Relaxed structures: P21/c La2SiO5(100) on C2/c Ta2O5(110)

2 cells of La2SiO5(100) on 3 of Ta2O5(110), with [010] along [1-12]; the film is strained by +4.8% and −0.2% in the plane and −2.3% along its normal. The learned potential PET-MAD placed the film on the substrate, for up to three pairs of terminations. DFT then relaxed up to 6 Å on each side of the interface, with the rest of the substrate held and the rest of the film rigid, and the same atoms of each slab alone.

The interface (48 La, 240 O, 24 Si and 48 Ta atoms), relaxed in r2SCAN+rVV10:
360
Lattice="3.9259 6.6548 0 -12.6068 6.6548 0 0 0 56" pbc="T T F"
O -9.957 6.513 6.703
O -4.446 6.513 6.703
O 1.065 6.513 6.703
O -3.42 3.45 6.837
O -10.516 10.105 6.837
O -5.005 10.105 6.837
Ta -10.463 8.278 7.35
Ta -4.952 8.278 7.35
Ta 0.559 8.278 7.35
O -5.881 3.926 7.757
O -0.37 3.926 7.757
O -7.466 10.58 7.757
O 0.434 1.407 7.856
Ta -4.222 5.003 7.946
Ta 1.289 5.003 7.946
O -6.662 8.062 7.856
O -1.151 8.062 7.856
Ta -5.807 11.658 7.946
O -2.173 1.763 8.713
O -9.269 8.418 8.713
O -3.758 8.418 8.713
O -8.171 5.627 8.794
O -2.66 5.627 8.794
O 2.851 5.627 8.794
Ta -0.527 2.69 9.179
Ta -7.623 9.345 9.179
Ta -2.112 9.345 9.179
O -10.886 5.959 9.27
O -5.375 5.959 9.27
O 0.136 5.959 9.27
O -4.216 3.523 9.606
O 1.294 3.523 9.606
O -5.802 10.177 9.606
O -7.01 3.858 10.34
O -1.5 3.858 10.34
Ta -6.933 6.007 10.314
Ta -1.422 6.007 10.314
O -8.595 10.512 10.34
Ta -8.518 12.662 10.314
O -0.115 1.186 10.417
O -7.211 7.841 10.417
O -1.7 7.841 10.417
O -2.949 1.565 11.337
O -10.045 8.22 11.337
O -4.534 8.22 11.337
Ta -3.314 3.437 11.383
O -8.717 5.546 11.436
O -3.206 5.546 11.436
O 2.304 5.546 11.436
Ta -10.41 10.092 11.383
Ta -4.899 10.092 11.383
O -5.976 5.787 12.116
O -0.465 5.787 12.116
O -7.561 12.442 12.116
O -4.852 3.413 12.376
O 0.659 3.413 12.376
O -6.437 10.068 12.376
Ta -9.698 6.854 12.601
Ta -4.187 6.854 12.601
Ta 1.323 6.854 12.601
O -2.096 3.611 12.885
O -9.192 10.266 12.885
O -3.681 10.266 12.885
O -1.074 0.906 13.354
O -8.169 7.561 13.354
O -2.659 7.561 13.354
Ta -6.078 4.319 13.637
Ta -0.568 4.319 13.637
Ta -7.663 10.973 13.637
O -10.925 7.76 13.863
O -5.414 7.76 13.863
O 0.097 7.76 13.863
O -9.801 5.385 14.123
O -4.29 5.385 14.123
O 1.221 5.385 14.123
O -7.046 5.638 14.771
O -1.535 5.638 14.771
O -8.631 12.293 14.771
Ta 0.153 1.094 14.895
O -0.207 2.971 14.944
Ta -6.943 7.749 14.895
Ta -1.432 7.749 14.895
O -7.303 9.626 14.944
O -1.792 9.626 14.944
O -2.963 3.305 15.801
O -10.059 9.96 15.801
O -4.548 9.96 15.801
Ta -8.834 5.182 15.85
Ta -3.323 5.182 15.85
Ta 2.188 5.182 15.85
O -8.731 7.293 15.975
O -3.22 7.293 15.975
O 2.291 7.293 15.975
O -11.486 7.546 16.623
O -5.976 7.546 16.623
O -0.465 7.546 16.623
O -4.852 5.171 16.883
O 0.659 5.171 16.883
O -6.437 11.826 16.883
Ta -2.603 1.957 17.108
Ta -9.698 8.612 17.108
Ta -4.187 8.612 17.108
O -7.607 5.37 17.392
O -2.096 5.37 17.392
O -9.192 12.024 17.392
O -1.074 2.665 17.861
O -8.169 9.319 17.861
O -2.659 9.319 17.861
Ta -6.078 6.077 18.144
Ta -0.568 6.077 18.144
Ta -7.663 12.732 18.144
O -3.829 2.863 18.37
O 1.682 2.863 18.37
O -5.414 9.518 18.37
O -9.801 7.143 18.63
O -4.29 7.143 18.63
O 1.221 7.143 18.63
O 0.03 0.718 19.289
O -7.059 7.394 19.294
O -1.536 7.409 19.291
Ta -5.343 2.878 19.403
Ta 0.138 2.851 19.374
O -0.22 4.725 19.439
Ta -6.954 9.508 19.381
O -7.324 11.376 19.43
O -5.721 4.745 19.455
O -2.896 5.06 20.331
O -8.55 5.047 20.442
O 2.392 5.001 20.42
Ta -8.844 6.893 20.384
Ta -3.251 6.882 20.362
Ta 2.195 6.854 20.37
O -1.622 2.405 20.461
O -8.769 9.066 20.485
O -3.221 9.13 20.493
O -4.408 2.737 21.126
O 1.043 2.655 21.128
O -6.017 9.424 21.145
O -4.862 6.947 21.298
O -10.414 6.867 21.38
O 0.622 6.996 21.351
Ta -2.528 3.61 21.657
Ta -9.821 10.173 21.69
Ta -4.177 10.251 21.684
O -0.562 0.46 21.905
O -7.646 7.151 21.912
O -2.125 7.254 21.943
O -8.187 11.083 22.177
O -6.636 4.497 22.433
O -1.01 4.377 22.458
Ta -6.031 7.832 22.58
Ta -11.588 7.752 22.692
Ta -0.498 7.849 22.684
O -3.698 4.834 22.765
O -9.919 8.82 23.04
O -2.781 2.344 23.123
O -4.356 8.953 23.098
O 1.867 4.714 23.213
O -5.362 11.407 23.319
O 0.116 2.454 23.719
Ta -5.225 4.713 23.689
O -6.963 9.106 23.737
Ta -7.113 10.964 23.657
O -0.088 6.479 23.877
O -5.673 6.606 23.941
Ta 0.186 4.377 23.965
O -11.49 6.32 24.042
O -1.271 9.359 23.998
O -4.163 5 25.403
O -1.084 4.734 25.532
O -6.749 4.778 25.512
La -8.967 6.355 25.517
La -3.354 8.961 25.547
O -7.858 10.748 25.543
O 1.317 3.72 25.646
La 2.965 6.033 25.601
La -2.983 2.725 25.753
O -2.134 7.157 26.131
O -7.551 7.941 26.138
O -0.706 1.826 26.196
O -10.832 7.65 26.335
O -5.532 9.825 26.273
Si 0.847 2.347 26.424
Si -0.914 6.151 26.388
O 0.628 6.814 26.362
Si -7.116 9.482 26.394
Si -5.404 4.84 26.455
O -5.142 3.285 26.87
O -5.347 5.791 27.751
O 3.18 5.813 27.794
O -9.127 5.859 27.813
O 1.009 2.697 28.035
O -1.048 5.789 27.991
O -3.4 9.063 28.023
O -7.473 9.603 27.99
O -2.865 2.561 28.104
La -11.197 6.931 28.764
La 1.128 6.928 28.844
La -5.168 10.252 28.816
La -3.274 6.979 28.896
La -7.361 7.124 28.92
La -1.029 3.689 29.038
La -9.579 10.393 29.039
La -4.97 3.521 29.175
O -9.422 8.105 29.827
O -0.72 1.245 29.947
O -7.057 4.635 29.934
O -3.177 4.795 29.944
O -0.938 7.944 29.94
O -5.353 8.008 29.856
O 1.053 4.828 29.952
O -7.26 11.432 29.967
O -1.185 3.338 31.427
O -7.488 6.665 31.427
Si -0.711 1.761 31.505
Si -7.014 5.089 31.505
O -2.942 7.333 31.459
Si -1.34 7.729 31.511
O -9.245 10.66 31.459
Si -7.643 11.056 31.511
O 0.814 1.891 32.104
O -5.489 5.219 32.104
O -0.632 6.374 32.1
O -6.936 9.702 32.1
La 0.989 4.446 32.296
La -2.849 4.922 32.298
La -5.314 7.773 32.296
La -9.152 8.25 32.298
O 2.357 7.444 32.455
O -0.905 8.966 32.451
O -3.947 10.771 32.455
O -7.209 12.294 32.451
O -0.865 4.541 34.027
O -3.898 6.344 34.029
O -7.168 7.868 34.027
O -10.201 9.671 34.029
La -5.881 3.731 34.186
La -12.184 7.059 34.186
La 0.506 7.533 34.187
La -5.797 10.86 34.187
O -3.247 3.435 34.383
O 2.131 5.607 34.379
O -9.551 6.763 34.383
O -4.173 8.935 34.379
Si -1.72 3.566 34.978
Si -8.024 6.893 34.978
Si -3.464 7.581 34.969
O -1.862 7.976 35.024
Si -9.768 10.909 34.969
O -8.166 11.303 35.024
O -1.241 1.99 35.055
O -7.544 5.318 35.055
O -1.675 4.05 36.541
O -3.838 7.305 36.539
O -7.979 7.377 36.541
O -10.142 10.633 36.539
O -5.586 3.874 36.587
O -11.889 7.202 36.587
O 0.505 7.242 36.568
O -5.798 10.57 36.568
La -1.316 1.628 37.497
La -7.62 4.955 37.497
La -1.518 8.281 37.49
La -7.821 11.609 37.49
La -3.777 5.103 37.574
La 0.353 5.105 37.585
La -10.081 8.431 37.574
La -5.95 8.432 37.585
O -3.417 2.683 38.532
O 0.494 2.859 38.484
O -9.721 6.01 38.532
O -1.669 6.147 38.501
O 2.673 6.08 38.529
O -5.81 6.186 38.484
O -3.63 9.407 38.529
O -7.972 9.474 38.501
O -3.848 4.744 40.016
O 0.699 5.411 40.049
O -10.151 8.071 40.016
O -5.605 8.739 40.049
Si -3.373 3.167 40.094
Si 2.301 5.807 40.101
Si -9.677 6.494 40.094
Si -4.003 9.134 40.101
O -1.848 3.297 40.693
O -8.152 6.624 40.693
O -3.295 7.78 40.689
O -9.598 11.107 40.689
La 0.792 3 40.888
La -1.674 5.851 40.885
La -5.511 6.328 40.888
La -7.977 9.179 40.885
O 2.735 7.044 41.04
O -0.306 8.85 41.044
O -3.568 10.372 41.04
O -6.609 12.177 41.044
O -0.257 4.422 42.618
O -3.528 5.947 42.616
O -6.561 7.749 42.618
O -9.831 9.274 42.616
La -2.24 1.81 42.775
La -8.543 5.137 42.775
La -2.156 8.938 42.776
La -8.46 12.266 42.776
O 0.393 1.513 42.972
O -5.91 4.841 42.972
O -0.532 7.013 42.969
O -6.836 10.34 42.969
O -3.904 3.396 43.644
Si -4.383 4.971 43.567
Si 0.176 5.659 43.558
O 1.778 6.054 43.614
O -10.207 6.723 43.644
Si -10.686 8.299 43.567
Si -6.127 8.987 43.558
O -4.525 9.382 43.614
O -0.224 5.343 45.108
O -4.342 5.47 45.12
O -6.527 8.671 45.108
O -10.645 8.797 45.12
O -1.92 1.963 45.181
O -8.223 5.29 45.181
O -2.173 8.631 45.159
O -8.476 11.958 45.159
La -4.056 2.957 46.068
La -10.359 6.285 46.068
La 2.142 6.431 46.051
La -4.162 9.759 46.051
La -2.293 6.478 46.212
La -8.596 9.806 46.212
La -0.111 3.171 46.263
La -6.414 6.498 46.263
O -0.048 7.309 47.024
O -6.351 10.636 47.024
O 0.335 0.86 47.104
O -5.969 4.188 47.104
O -2.269 4.219 47.114
O 1.977 4.299 47.14
O -8.573 7.547 47.114
O -4.326 7.627 47.14
Si 0.264 1.187 48.746
O -0.464 2.68 48.738
Si -6.04 4.515 48.746
O -6.767 6.007 48.738
O -1.967 6.959 48.716
Si -0.326 7.228 48.669
O -8.27 10.286 48.716
Si -6.63 10.556 48.669
O -3.687 2.009 49.174
O -9.99 5.336 49.174
La -2.402 3.917 49.33
O -4.541 4.849 49.332
O 0.319 5.879 49.307
O 3.308 6.62 49.336
La -8.705 7.245 49.33
O -10.844 8.176 49.332
O -5.984 9.206 49.307
O -2.996 9.948 49.336
La 2.2 4.564 49.354
La -4.104 7.892 49.354

The strained slab of P21/c La2SiO5(100) alone (48 La, 120 O and 24 Si atoms), relaxed in r2SCAN+rVV10:
192
Lattice="3.9259 6.6548 0 -12.6068 6.6548 0 0 0 38.4" pbc="T T F"
O -0.54 1.839 7.373
La -2.682 2.797 7.436
O 1.812 3.434 7.352
O -6.843 5.166 7.373
La 2.935 5.49 7.4
La -8.985 6.123 7.436
O -4.491 6.762 7.352
O -1.478 7.501 7.409
La -3.368 8.818 7.4
O -7.782 10.827 7.409
O -1.387 4.713 7.552
O -7.69 8.04 7.553
Si 0.949 2.212 7.969
O -4.614 4.05 7.999
Si -5.354 5.54 7.969
O 0.804 6.447 8.011
O -10.917 7.377 7.998
O -5.499 9.775 8.01
Si -0.837 6.154 8.06
Si -7.14 9.481 8.061
O -2.829 2.501 9.647
O 0.871 2.555 9.608
O -9.133 5.828 9.647
O 3.16 5.766 9.614
O -5.433 5.883 9.608
O -3.143 9.094 9.614
O -1.12 6.078 9.705
O -7.423 9.406 9.705
La -4.984 3.567 10.466
La -11.287 6.894 10.466
La 1.127 6.908 10.527
La -5.176 10.235 10.528
La -1.037 3.772 10.662
La -3.304 6.961 10.687
La -7.34 7.099 10.662
La -9.607 10.288 10.687
O -3.175 4.766 11.54
O -9.478 8.093 11.54
O -0.745 1.268 11.61
O -7.049 4.595 11.61
O 1.01 4.757 11.568
O -0.94 8.045 11.621
O -5.293 8.085 11.568
O -7.244 11.372 11.621
O -1.184 3.34 13.091
O -7.488 6.667 13.091
O -2.942 7.335 13.124
O -9.245 10.662 13.124
Si -0.71 1.763 13.169
Si -7.014 5.09 13.169
Si -1.34 7.731 13.176
Si -7.643 11.058 13.176
O 0.815 1.893 13.768
O -5.489 5.221 13.768
O -0.632 6.376 13.764
O -6.935 9.703 13.764
La 0.99 4.447 13.96
La -2.848 4.924 13.963
La -5.314 7.775 13.96
La -9.152 8.251 13.963
O 2.357 7.446 14.12
O -0.905 8.968 14.115
O -3.946 10.773 14.12
O -7.209 12.295 14.115
O -0.865 4.543 15.691
O -3.898 6.346 15.693
O -7.168 7.87 15.691
O -10.201 9.673 15.693
La -5.88 3.733 15.85
La -12.184 7.061 15.85
La 0.507 7.535 15.851
La -5.797 10.862 15.851
O -3.247 3.437 16.047
O 2.131 5.609 16.044
O -9.55 6.764 16.047
O -4.172 8.936 16.044
Si -1.72 3.568 16.642
Si -8.023 6.895 16.642
Si -3.464 7.583 16.633
Si -9.768 10.91 16.633
O -1.241 1.992 16.719
O -7.544 5.319 16.719
O -1.862 7.978 16.689
O -8.165 11.305 16.689
O -1.675 4.052 18.205
O 0.505 7.244 18.232
O -3.838 7.307 18.204
O -7.978 7.379 18.205
O -10.142 10.635 18.204
O -5.798 10.571 18.232
O -5.586 3.876 18.251
O -11.889 7.204 18.251
La -1.316 1.629 19.161
La -7.62 4.957 19.161
La -3.777 5.105 19.239
La 0.354 5.106 19.249
La -1.517 8.283 19.155
La -10.08 8.432 19.239
La -5.95 8.434 19.249
La -7.821 11.61 19.155
O 0.494 2.861 20.149
O -5.809 6.188 20.149
O -3.417 2.684 20.196
O -9.721 6.012 20.196
O -1.669 6.149 20.166
O 2.673 6.081 20.193
O -3.63 9.409 20.193
O -7.972 9.476 20.166
O -3.847 4.745 21.68
O 0.699 5.413 21.713
O -10.151 8.073 21.68
O -5.605 8.74 21.713
Si -3.373 3.169 21.759
Si 2.301 5.809 21.765
Si -9.677 6.496 21.759
Si -4.002 9.136 21.765
O -1.848 3.299 22.357
O -8.152 6.626 22.357
O -3.295 7.782 22.353
O -9.598 11.109 22.353
La -1.673 5.853 22.549
La -7.976 9.181 22.549
La 0.792 3.002 22.552
La -5.511 6.33 22.552
O 2.735 7.046 22.704
O -0.306 8.851 22.709
O -3.568 10.374 22.704
O -6.609 12.179 22.709
O -0.257 4.424 24.283
O -3.528 5.948 24.281
O -6.56 7.751 24.283
O -9.831 9.276 24.281
La -2.24 1.811 24.439
La -8.543 5.139 24.439
La -2.156 8.94 24.44
La -8.459 12.268 24.44
O 0.394 1.515 24.637
O -5.91 4.843 24.637
O -0.532 7.015 24.633
O -6.835 10.342 24.633
Si -4.383 4.973 25.231
Si 0.176 5.661 25.222
Si -10.686 8.301 25.231
Si -6.127 8.989 25.222
O -3.904 3.398 25.309
O 1.779 6.056 25.278
O -10.207 6.725 25.309
O -4.525 9.383 25.278
O -1.919 1.964 26.845
O -8.223 5.292 26.845
O -0.223 5.345 26.772
O -4.341 5.472 26.785
O -2.172 8.633 26.823
O -6.527 8.672 26.772
O -10.645 8.799 26.785
O -8.476 11.96 26.823
La -4.055 2.959 27.732
La -10.358 6.286 27.732
La 2.142 6.433 27.716
La -4.161 9.76 27.716
La -0.111 3.173 27.927
La -6.414 6.5 27.927
La -2.293 6.48 27.876
La -8.596 9.807 27.876
O -0.047 7.311 28.688
O -6.351 10.638 28.688
O 0.335 0.862 28.768
O -5.968 4.189 28.768
O -2.269 4.221 28.778
O 1.978 4.301 28.804
O -8.572 7.549 28.778
O -4.326 7.629 28.804
Si -0.326 7.23 30.334
Si -6.629 10.558 30.334
Si 0.264 1.189 30.41
O -0.463 2.682 30.402
Si -6.039 4.516 30.41
O -6.767 6.009 30.402
O -1.966 6.961 30.38
O -8.27 10.288 30.38
O -3.686 2.011 30.838
O -9.99 5.338 30.838
La -2.402 3.919 30.994
La 2.2 4.566 31.018
O -4.541 4.85 30.996
O 0.319 5.88 30.971
O 3.308 6.622 31
La -8.705 7.246 30.994
La -4.103 7.894 31.018
O -10.844 8.178 30.996
O -5.984 9.208 30.971
O -2.995 9.95 31
